Relaxed surfaces of As3Ba2La2 (R-3m)

Miller indices refer to the conventional cell with roughly a = 4.5 Å, c = 45.6 Å. A slab's termination, or an adsorbate's site, needn't be the most stable one. Unless it was free, the lattice is the bulk crystal's, which may come from another functional.

A (0001) slab (As3Ba2La2, net moment 0.8 μB), relaxed in r2SCAN+rVV10:
7
Lattice="4.4867 0 0 -2.2434 3.8856 0 0 0 26.3939" pbc="T T F"
Ba 0 0 7.932
As 2.243 1.295 9.696
La 0 2.59 11.473
As 0 0 13.197
La 2.243 1.295 14.921
As 0 2.59 16.698
Ba 0 0 18.462
